Relaxed surfaces of TlSbO3 (R3m)

Miller indices refer to the conventional cell with roughly a = 7.5 Å, c = 18.3 Å. A slab's termination, or an adsorbate's site, needn't be the most stable one. Unless it was free, the lattice is the bulk crystal's, which may come from another functional.

A (0001) slab (24 O, 8 Sb and 8 Tl atoms), relaxed in r2SCAN+rVV10 with the first 10 atoms held:
40
Lattice="7.4295 0 0 -3.7147 6.4341 0 0 0 26.405" pbc="T T F"
O 3.715 0.513 11.965
O 2.302 2.961 11.965
O 5.128 2.961 11.965
Sb 3.715 2.145 13.089
Tl 0 2.422 13.316
Tl -1.618 5.223 13.316
Tl 1.618 5.223 13.316
O 2.278 1.315 14.218
O 5.151 1.315 14.218
O 3.715 3.803 14.218
Tl 1.722 0.994 7.39
Tl 5.708 0.994 7.39
Tl 3.715 4.446 7.39
O -1.802 3.249 8.075
O 1.802 3.249 8.075
O 0 6.37 8.075
O 2.151 1.242 9.821
O 5.279 1.242 9.821
O 3.715 3.95 9.821
Sb 3.715 0.004 10.034
Sb 1.861 3.215 10.034
Sb 5.568 3.215 10.034
O 0 2.649 10.382
O -1.421 5.11 10.382
O 1.421 5.11 10.382
Tl 0 0 11.051
O 0 1.654 15.714
O -2.282 5.607 15.714
O 2.282 5.607 15.714
Sb 1.884 1.088 16.188
Sb 5.546 1.088 16.188
Sb 3.715 4.259 16.188
O 3.715 0.44 16.466
O 2.238 2.997 16.466
O 5.191 2.997 16.466
Tl 0 4.289 17.412
O 1.467 0.847 18.07
O 5.962 0.847 18.07
O 3.715 4.74 18.07
Sb 0 0 19.013

A (11-20) slab (36 O, 12 Sb and 12 Tl atoms), relaxed in r2SCAN+rVV10 with the first 24 atoms held:
60
Lattice="7.47 0 0 0.0807 10.5352 0 0 0 26.4329" pbc="T T F"
Tl 5.014 7.615 11.119
Sb 4.885 2.114 11.362
Sb 1.19 7.382 11.356
Tl 1.239 2.348 11.599
O 3.428 0.798 11.78
O 6.292 0.778 11.777
O 2.609 8.692 11.803
O 7.25 8.731 11.761
O 1.123 0.161 13.216
O 4.86 2.82 13.216
Tl 7.1 4.641 13.216
Tl 3.793 5.28 13.216
O 1.227 6.667 13.216
O 4.937 9.296 13.216
Sb 3.061 10.006 13.216
Sb 6.81 10.02 13.216
O 2.609 8.692 14.629
O 3.428 0.798 14.653
O 6.292 0.778 14.656
O 7.25 8.731 14.672
Tl 1.239 2.348 14.834
Sb 4.885 2.114 15.071
Sb 1.19 7.382 15.076
Tl 5.014 7.615 15.314
O 1.144 8.091 6.571
Tl 3.493 7.316 6.696
O 2.656 5.442 7.838
O 7.098 5.825 7.997
Sb 0.09 7.697 8.021
O 6.068 8.7 8.549
Tl 3.451 10.19 9.248
Tl 7.091 0.38 9.32
O 4.899 5.219 9.351
O 4.953 1.465 9.549
O 1.053 3.926 9.529
Sb 2.951 4.764 9.528
O 1.324 7.926 9.484
Sb 6.765 4.788 9.613
O 3.416 3.431 10.874
O 6.299 3.458 10.946
O 7.175 6.125 10.94
O 2.544 5.987 10.974
O 6.299 3.458 15.487
O 2.544 5.987 15.459
O 7.175 6.125 15.493
O 3.416 3.431 15.559
Sb 6.765 4.788 16.82
O 4.953 1.465 16.884
O 1.053 3.926 16.904
Sb 2.951 4.764 16.905
O 1.324 7.926 16.949
Tl 7.091 0.38 17.113
O 4.899 5.219 17.082
Tl 3.451 10.19 17.185
O 6.068 8.7 17.884
O 7.098 5.825 18.436
Sb 0.09 7.697 18.412
O 2.656 5.442 18.595
Tl 3.493 7.316 19.737
O 1.144 8.091 19.862

A (10-11) slab (48 O, 16 Sb and 16 Tl atoms), relaxed in r2SCAN+rVV10 with the first 20 atoms held:
80
Lattice="7.47 0 0 -0.0807 12.8914 0 0 0 26.6026" pbc="T T F"
O 2.528 2.833 12.151
O 7.169 2.777 12.164
O 1.146 5.302 12.164
O 3.394 9.223 12.164
O 6.223 9.278 12.151
O 4.841 11.748 12.164
Tl 3.712 6.436 12.963
Tl -0.063 12.881 12.963
Tl 3.324 0.512 13.331
Tl 4.933 3.318 13.331
Sb 1.109 3.646 13.272
Tl 7.019 6.957 13.331
Tl 1.158 9.764 13.331
Sb 4.804 10.091 13.272
O 1.084 2.001 14.381
O 2.516 4.499 14.381
O 7.123 4.481 14.372
O 4.779 8.446 14.381
O 3.347 10.926 14.372
O 6.211 10.945 14.381
Sb 4.845 1.461 7.388
Tl 1.113 4.127 7.366
Tl 4.82 9.122 7.841
O 6.79 8.808 8.209
O 2.843 8.867 8.197
O 3.371 2.332 8.312
O 6.312 2.348 8.312
O 4.764 12.642 8.311
O 1.001 6.243 8.377
Tl 1.089 12.187 9.025
Tl 4.877 5.52 9.094
O 1.106 1.947 9.826
O 2.532 4.435 9.816
O 6.183 10.869 9.824
O 7.116 4.43 9.888
O 3.359 10.89 9.893
O 4.807 8.323 9.998
Sb 2.946 2.545 10.236
Sb 6.731 2.535 10.239
Sb 1.091 5.788 10.207
Sb 2.926 8.993 10.24
Sb 6.681 8.994 10.24
Sb 4.78 12.207 10.234
O 1.064 9.622 10.485
O 3.397 0.633 10.649
O 6.301 0.635 10.649
O 4.838 3.142 10.637
O 2.5 7.131 10.709
O 7.118 7.12 10.785
O 6.151 6.601 15.84
O 3.343 6.659 15.782
Tl 1.203 7.932 15.792
O 1.031 10.679 15.849
O 7.066 0.193 15.907
O 2.573 0.198 15.978
O 4.786 4.13 16.057
Sb 1.066 1.509 16.278
Sb 2.913 4.767 16.314
Sb 6.656 4.753 16.333
Sb 4.793 7.962 16.339
Sb 6.631 11.14 16.282
Sb 2.885 11.152 16.29
O 1.041 5.582 16.419
O 3.125 9.197 16.539
O 6.396 9.2 16.547
O 2.458 2.842 16.732
O 7.122 2.828 16.718
O 4.754 11.571 16.773
Tl 4.825 1.256 17.106
O 1.065 1.039 18.227
O 2.935 5.03 18.226
O 4.748 7.76 18.206
O 2.505 11.355 18.225
O 7.004 11.362 18.214
O 6.643 4.982 18.254
Tl 1.016 6.515 18.813
Sb 1.017 12.192 19.149
Tl 2.93 3.014 19.281
Tl 6.686 2.971 19.316
Tl 4.783 9.746 19.345

A (01-15) slab (48 O, 16 Sb and 16 Tl atoms), relaxed in r2SCAN+rVV10 with the first 29 atoms held:
80
Lattice="7.4295 0 0 3.7147 12.3449 0 0 0 26.5953" pbc="T T F"
O 3.715 7.703 10.993
Sb 1.86 3.516 11.178
Sb 5.569 3.516 11.178
Sb 3.715 9.677 11.162
Tl 7.429 10.03 11.221
O 3.715 11.677 11.32
O 1.455 1.664 11.796
O 5.974 1.664 11.796
O 3.715 3.192 11.805
O 5.151 9.516 12.553
O 9.708 9.516 12.553
Sb 7.429 0.717 12.774
O 1.413 4.239 12.968
O 6.016 4.239 12.968
Tl 2.097 6.874 13.02
Tl 5.332 6.874 13.02
Tl 3.715 1.177 13.575
O 7.429 10.609 13.734
O 5.154 12.114 13.757
O 9.704 12.114 13.757
O 7.429 2.113 14.181
Sb 7.429 4.088 14.349
Tl 3.715 4.44 14.408
Sb 5.569 10.271 14.365
Sb 9.289 10.271 14.365
O 7.429 6.088 14.508
O 5.974 8.42 14.983
O 8.885 8.42 14.983
O 3.715 9.948 14.992
Tl 3.716 10.978 5.642
O 3.717 2.075 6.745
O 5.834 10.506 6.957
O 9.027 10.506 6.956
O 3.715 8.934 7.206
O 3.716 4.992 8.013
Tl 7.431 12.009 8.017
Tl 7.428 4.258 8.075
Sb 5.498 9.035 8.085
Sb 9.362 9.035 8.085
Sb 3.715 3.108 8.248
O 7.43 8.618 8.38
O 2.164 7.176 8.621
O 5.266 7.177 8.622
Tl 7.433 0.535 9.289
O 2.159 2.755 9.312
O 5.27 2.755 9.312
Sb 3.715 6.32 9.541
O 5.088 9.93 9.736
O 9.771 9.929 9.736
O 7.43 3.858 10.47
O 2.284 5.306 10.457
O 5.147 5.306 10.457
Tl 7.43 6.815 10.458
O 1.486 3.912 15.678
O 5.943 3.919 15.677
Sb 7.43 7.47 15.965
O 6.005 11.017 16.133
O 8.854 11.01 16.139
Tl 1.515 1.202 16.295
Tl 5.851 1.216 16.256
O 5.99 6.511 16.891
O 8.872 6.51 16.886
O 3.715 5.07 16.986
Tl 3.716 7.905 17.143
O 7.428 8.788 17.384
Sb 1.845 4.683 17.53
Sb 5.584 4.682 17.532
Sb 7.424 10.801 17.511
O 3.702 0.48 17.704
O 7.43 4.252 18.007
O 2.299 2.857 18.139
O 5.13 2.856 18.142
Tl 3.699 11.134 18.183
O 6.065 10.514 18.919
O 8.777 10.519 18.925
Sb 3.713 1.911 19.073
O 1.992 5.47 19.339
O 5.437 5.466 19.342
Tl 7.429 6.091 19.655
Tl 7.42 8.963 19.834

A (11-23) slab (96 O, 32 Sb and 32 Tl atoms), relaxed in r2SCAN+rVV10 with the first 58 atoms held:
160
Lattice="12.8683 0 0 -4.2894 14.3109 0 0 0 27.1161" pbc="T T F"
O 1.313 6.976 11.605
O -0.831 14.131 11.605
Sb 5.36 0.364 11.761
Sb 11.794 0.367 11.765
Sb 10.724 3.96 11.753
Sb 3.216 7.52 11.761
Sb 9.65 7.522 11.765
Sb 8.579 11.115 11.753
O 7.274 0.9 11.909
Tl 4.012 3.767 11.87
O 5.129 8.055 11.909
Tl 1.868 10.922 11.87
O 9.892 0.254 12.319
O 9.065 2.995 12.339
O 7.748 7.409 12.319
O 6.92 10.151 12.339
O 9.908 5.655 12.377
O 7.763 12.81 12.377
O 3.474 6.116 13.136
O 1.329 13.271 13.136
O 4.754 1.655 13.153
O 2.609 8.81 13.153
Tl 1.211 4.606 13.253
Tl -0.934 11.762 13.253
Sb 8.582 1.33 13.35
Sb 6.437 8.485 13.35
O 12.386 1.001 13.55
O 10.241 8.157 13.55
O 11.553 3.741 13.566
O 9.408 10.897 13.566
Tl 7.645 4.855 13.663
Tl 5.5 12.011 13.663
Tl 2.145 0.54 13.83
Tl 0 7.696 13.83
O 5.119 4.178 14.286
O 5.921 6.849 14.344
O 2.974 11.334 14.286
O 3.776 14.005 14.344
O 7.274 2.41 14.396
O 5.129 9.566 14.396
O 9.892 1.749 14.78
O 7.748 8.904 14.78
Sb 5.36 2.295 14.94
Sb 11.794 2.293 14.936
Sb 4.289 5.889 14.928
Sb 9.65 9.448 14.936
Sb 3.216 9.451 14.94
Sb 2.145 13.044 14.928
Tl 10.447 5.695 15.045
Tl 8.302 12.851 15.045
O 0.84 2.828 15.084
O -1.305 9.983 15.084
O 3.458 2.182 15.494
O 2.631 4.924 15.514
O 1.313 9.338 15.494
O 0.486 12.079 15.514
O 5.618 0.428 15.552
O 3.474 7.583 15.552
Tl 6.846 0.989 6.468
Tl 4.708 8.146 6.473
Tl -0.129 5.38 6.67
Tl -2.268 12.527 6.672
O 10.993 4.203 7.62
O 8.518 5.824 7.619
O 4.711 5.906 7.644
O 8.846 11.358 7.615
O 6.372 12.98 7.62
O 2.568 13.066 7.647
O 4.75 0.343 7.823
Tl 10.663 1.203 7.84
O 5.729 2.831 7.771
O 2.61 7.499 7.823
Tl 8.521 8.36 7.837
O 3.585 9.989 7.769
O -1.275 6.61 8.644
O -3.418 13.763 8.646
Sb 4.312 2.062 8.738
Sb 10.001 5.425 8.713
Sb 3.137 5.747 8.667
Sb 2.169 9.218 8.737
Sb 7.857 12.579 8.711
Sb 0.992 12.902 8.667
O 3.237 3.761 8.861
O 1.093 10.917 8.858
Tl 6.553 4.947 8.968
Tl 4.409 12.1 8.97
O 1.232 5.534 9.09
O -0.912 12.688 9.095
O 2.65 1.284 9.345
Tl 0.41 2.868 9.264
O 0.507 8.439 9.341
Tl -1.731 10.016 9.267
Tl 8.206 1.843 9.905
O 9.238 6.911 9.938
Tl 6.067 8.987 9.911
O 7.098 14.067 9.938
O 9.681 4.087 10.072
O 7.538 11.244 10.071
Sb -0.031 6.714 10.183
Sb -2.176 13.868 10.184
O 5.271 1.841 10.419
O 3.81 6.236 10.395
O 3.128 8.996 10.418
O 1.667 13.394 10.396
O -0.609 4.936 10.932
O -2.751 12.092 10.938
O 11.547 2.271 11.118
O 9.401 9.427 11.119
O 0.887 0.57 11.339
O -1.263 7.73 11.327
O 11.049 3.542 16.277
O 8.988 10.739 16.326
O 12.133 0.969 16.422
Tl 7.623 6.574 16.414
O 9.843 8.124 16.43
Sb 2.133 3.325 16.451
Sb 0.055 10.394 16.507
Tl 5.424 13.845 16.484
O 3.956 10.118 16.589
O 5.857 2.991 16.767
O 5.059 5.74 16.755
O 2.911 12.758 16.796
Tl 8.359 2.489 17.038
Tl 6.389 9.528 17.144
Tl -0.417 13.961 17.29
O 1.788 1.638 17.415
O -0.475 8.698 17.361
O 0.752 4.4 17.474
O -1.253 6.064 17.566
O -1.245 11.534 17.551
O -3.233 13.297 17.7
Sb -1.111 4.122 17.948
O 3.273 3.811 17.961
O 1.334 10.66 17.979
Sb -3.146 11.348 17.986
Sb 3.284 11.105 18.112
O 5.431 11.683 18.135
Sb 0.172 0.797 18.212
Sb 5.215 4.27 18.175
Sb -2.122 7.891 18.184
Tl 0.951 7.007 18.288
Tl 3.877 7.418 18.285
O 7.216 4.566 18.48
O 9.094 6.947 18.772
Tl 6.864 0.034 18.859
O -0.694 2.48 18.861
O 10.04 4.164 18.885
O -2.683 9.683 18.897
O 7.204 14.102 18.892
O 8.102 11.313 19.04
O 3.712 9.391 19.085
O 4.773 5.784 19.342
Tl 3.076 2.012 19.445
O 5.004 2.794 19.556
O 3.103 12.242 19.597
Sb 6.549 12.378 19.607
Sb 8.632 5.28 19.695
O -0.948 7.635 19.697
O 1.39 0.886 19.851
Tl -0.173 9.968 20.174
